Relaxed surfaces of CrNb14O15 (Pmmm)

Miller indices refer to the conventional cell with roughly a = 4.2 Å, b = 4.2 Å, c = 21.0 Å. A slab's termination, or an adsorbate's site, needn't be the most stable one. Unless it was free, the lattice is the bulk crystal's, which may come from another functional.

A (001) slab (2 Cr, 28 Nb and 30 O atoms), relaxed in RPBE with the first 36 atoms held:
60
Lattice="5.9975 0 0 -0.0124 5.9975 0 0 0 33.9203" pbc="T T F"
O 0 0 11.602
Nb 1.496 1.499 11.591
Nb 4.495 1.499 11.573
O 2.993 2.999 11.602
Nb 1.49 4.498 11.573
Nb 4.489 4.498 11.591
Nb 2.999 0 13.727
O 1.496 1.499 13.726
O 4.495 1.499 13.712
Nb -0.006 2.999 13.727
O 1.49 4.498 13.712
O 4.489 4.498 13.726
O 0 0 15.853
Nb 1.496 1.499 15.854
Nb 4.495 1.499 15.852
O 2.993 2.999 15.853
Nb 1.49 4.498 15.852
Nb 4.489 4.498 15.854
Nb 2.999 0 17.986
O 1.496 1.499 17.986
O 4.495 1.499 17.986
Nb -0.006 2.999 17.986
O 1.49 4.498 17.986
O 4.489 4.498 17.986
O 0 0 20.12
Nb 1.496 1.499 20.118
Nb 4.495 1.499 20.12
O 2.993 2.999 20.12
Nb 1.49 4.498 20.12
Nb 4.489 4.498 20.118
Nb 2.999 0 22.245
O 1.496 1.499 22.246
Nb -0.006 2.999 22.245
O 4.489 4.498 22.246
O 4.495 1.499 22.26
O 1.49 4.498 22.26
O 0 0 7.062
O 2.993 2.999 7.062
Cr 4.495 1.499 7.244
Cr 1.49 4.498 7.244
Nb 1.496 1.499 7.405
Nb 4.489 4.498 7.405
Nb 2.999 0 9.374
O 1.496 1.499 9.433
Nb -0.006 2.999 9.374
O 4.489 4.498 9.433
O 4.495 1.499 9.518
O 1.49 4.498 9.518
O 0 0 24.33
O 2.993 2.999 24.33
Nb 1.496 1.499 24.455
Nb 4.495 1.499 24.456
Nb 1.49 4.498 24.456
Nb 4.489 4.498 24.455
Nb 2.999 0 26.39
Nb -0.006 2.999 26.39
O 1.496 1.499 26.493
O 4.495 1.499 26.496
O 1.49 4.498 26.496
O 4.489 4.498 26.493

A (001) slab with N added as an adsorbate (2 Cr, 1 N, 28 Nb and 30 O atoms), relaxed in RPBE with the first 48 atoms held:
61
Lattice="5.9975 0 0 -0.0124 5.9975 0 0 0 33.9203" pbc="T T F"
O 1.496 1.499 6.178
O 4.495 1.499 6.174
O 1.49 4.498 6.174
O 4.489 4.498 6.178
Nb 2.999 0 6.28
Nb -0.006 2.999 6.28
Nb 1.496 1.499 8.215
Nb 4.495 1.499 8.214
Nb 1.49 4.498 8.214
Nb 4.489 4.498 8.215
O 0 0 8.34
O 2.993 2.999 8.34
Nb 2.999 0 10.425
O 1.496 1.499 10.424
O 4.495 1.499 10.41
Nb -0.006 2.999 10.425
O 1.49 4.498 10.41
O 4.489 4.498 10.424
O 0 0 12.551
Nb 1.496 1.499 12.552
Nb 4.495 1.499 12.551
O 2.993 2.999 12.551
Nb 1.49 4.498 12.551
Nb 4.489 4.498 12.552
Nb 2.999 0 14.684
O 1.496 1.499 14.684
O 4.495 1.499 14.684
Nb -0.006 2.999 14.684
O 1.49 4.498 14.684
O 4.489 4.498 14.684
O 0 0 16.818
Nb 1.496 1.499 16.816
Nb 4.495 1.499 16.818
O 2.993 2.999 16.818
Nb 1.49 4.498 16.818
Nb 4.489 4.498 16.816
Nb 2.999 0 18.943
O 1.496 1.499 18.944
Nb -0.006 2.999 18.943
O 4.489 4.498 18.944
O 4.495 1.499 18.958
O 1.49 4.498 18.958
O 0 0 21.069
Nb 1.496 1.499 21.079
Nb 4.495 1.499 21.098
O 2.993 2.999 21.069
Nb 1.49 4.498 21.098
Nb 4.489 4.498 21.079
Nb 2.999 0 23.21
O 1.504 1.492 23.235
O 4.492 1.496 23.161
Nb -0.006 2.999 23.242
O 1.494 4.502 23.161
O 4.482 4.506 23.235
Nb 1.485 1.513 25.269
Nb 4.503 4.486 25.269
O 0.001 0 25.582
Cr 4.498 1.503 25.587
N -0.005 3 25.567
O 2.993 2.999 25.582
Cr 1.489 4.497 25.584

A (001) slab (2 Cr, 28 Nb and 30 O atoms), relaxed in RPBE with the first 48 atoms held:
60
Lattice="5.9975 0 0 -0.0124 5.9975 0 0 0 33.9203" pbc="T T F"
O 1.496 1.499 6.178
O 4.495 1.499 6.174
O 1.49 4.498 6.174
O 4.489 4.498 6.178
Nb 2.999 0 6.28
Nb -0.006 2.999 6.28
Nb 1.496 1.499 8.215
Nb 4.495 1.499 8.214
Nb 1.49 4.498 8.214
Nb 4.489 4.498 8.215
O 0 0 8.34
O 2.993 2.999 8.34
Nb 2.999 0 10.425
O 1.496 1.499 10.424
O 4.495 1.499 10.41
Nb -0.006 2.999 10.425
O 1.49 4.498 10.41
O 4.489 4.498 10.424
O 0 0 12.551
Nb 1.496 1.499 12.552
Nb 4.495 1.499 12.551
O 2.993 2.999 12.551
Nb 1.49 4.498 12.551
Nb 4.489 4.498 12.552
Nb 2.999 0 14.684
O 1.496 1.499 14.684
O 4.495 1.499 14.684
Nb -0.006 2.999 14.684
O 1.49 4.498 14.684
O 4.489 4.498 14.684
O 0 0 16.818
Nb 1.496 1.499 16.816
Nb 4.495 1.499 16.818
O 2.993 2.999 16.818
Nb 1.49 4.498 16.818
Nb 4.489 4.498 16.816
Nb 2.999 0 18.943
O 1.496 1.499 18.944
Nb -0.006 2.999 18.943
O 4.489 4.498 18.944
O 4.495 1.499 18.958
O 1.49 4.498 18.958
O 0 0 21.069
Nb 1.496 1.499 21.079
Nb 4.495 1.499 21.098
O 2.993 2.999 21.069
Nb 1.49 4.498 21.098
Nb 4.489 4.498 21.079
O 1.495 1.498 23.24
O 4.494 1.498 23.155
O 1.489 4.497 23.155
O 4.488 4.497 23.24
Nb 5.99 2.998 23.298
Nb 2.985 5.997 23.299
Nb 1.495 1.497 25.267
Nb 4.486 4.497 25.267
Cr 4.496 1.5 25.424
Cr 1.486 4.494 25.424
O 2.991 2.996 25.611
O 5.982 5.996 25.611
